Relaxed surfaces of V2PtC (P63/mmc)

Miller indices refer to the conventional cell with roughly a = 2.9 Å, c = 13.1 Å. A slab's termination, or an adsorbate's site, needn't be the most stable one. Unless it was free, the lattice is the bulk crystal's, which may come from another functional.

A (0001) slab (2 C, 2 Pt and 4 V atoms), relaxed in RPBE with the first 5 atoms held:
8
Lattice="2.9112 0 0 -1.4556 2.5212 0 0 0 25.575" pbc="T T F"
V 0 1.681 6.062
C 0 0 7.124
V 1.456 0.84 8.268
Pt 0 1.681 10.444
V 1.456 0.84 12.631
C 0 0 13.737
V 0 1.681 14.85
Pt 1.456 0.84 16.938

A (0001) slab with CO added as an adsorbate (7 C, 1 O, 6 Pt and 12 V atoms), relaxed in RPBE with the first 15 atoms held:
26
Lattice="0 5.0424 0 -4.3668 2.5212 0 0 0 25.575" pbc="T T F"
Pt -1.456 0.84 6.131
Pt -2.911 3.362 6.131
Pt 0 3.362 6.131
V -2.911 1.681 8.221
V 0 1.681 8.221
V -1.456 4.202 8.221
C 0 0 9.331
C -1.456 2.521 9.331
C -2.911 5.042 9.331
V -1.456 0.84 10.444
V -2.911 3.362 10.444
V 0 3.362 10.444
Pt -2.911 1.681 12.631
Pt 0 1.681 12.631
Pt -1.456 4.202 12.631
V -1.456 0.841 14.77
V -2.893 3.356 14.821
V -0.018 3.356 14.82
C -4.366 2.528 15.925
C -2.912 5.049 15.925
C -1.456 2.517 15.964
V -2.867 1.658 17.035
V -0.044 1.658 17.036
V -1.456 4.292 17.056
C -1.456 5.626 18.434
O -1.457 1.721 18.966

A (0001) slab with CO added as an adsorbate (7 C, 1 O, 6 Pt and 12 V atoms), relaxed in RPBE with the first 15 atoms held:
26
Lattice="0 5.0424 0 -4.3668 2.5212 0 0 0 25.575" pbc="T T F"
Pt -1.456 0.84 6.131
Pt -2.911 3.362 6.131
Pt 0 3.362 6.131
V -2.911 1.681 8.221
V 0 1.681 8.221
V -1.456 4.202 8.221
C 0 0 9.331
C -1.456 2.521 9.331
C -2.911 5.042 9.331
V -1.456 0.84 10.444
V -2.911 3.362 10.444
V 0 3.362 10.444
Pt -2.911 1.681 12.631
Pt 0 1.681 12.631
Pt -1.456 4.202 12.631
V -0.014 3.324 14.806
V -2.879 3.38 14.805
V -1.495 5.888 14.807
C -0.003 5.04 15.814
C -1.45 2.505 15.984
C -2.922 5.053 15.986
V 0 1.599 17.015
V -1.405 4.23 17.021
V -2.981 6.762 17.013
C -0.293 4.869 18.441
O -3.638 2.935 18.891

A (0001) slab with CO added as an adsorbate (7 C, 1 O, 6 Pt and 12 V atoms), relaxed in RPBE with the first 15 atoms held:
26
Lattice="0 5.0424 0 -4.3668 2.5212 0 0 0 25.575" pbc="T T F"
Pt -1.456 0.84 6.131
Pt -2.911 3.362 6.131
Pt 0 3.362 6.131
V -2.911 1.681 8.221
V 0 1.681 8.221
V -1.456 4.202 8.221
C 0 0 9.331
C -1.456 2.521 9.331
C -2.911 5.042 9.331
V -1.456 0.84 10.444
V -2.911 3.362 10.444
V 0 3.362 10.444
Pt -2.911 1.681 12.631
Pt 0 1.681 12.631
Pt -1.456 4.202 12.631
V -1.453 0.842 14.801
V -2.914 3.363 14.801
V 0 3.358 14.801
C -1.463 2.525 15.944
C -2.904 5.046 15.944
C 0 5.034 15.944
V -2.911 1.681 17.011
V 0 1.681 17.02
V -1.456 4.202 17.011
C 0 1.681 18.994
O 0 1.681 20.163
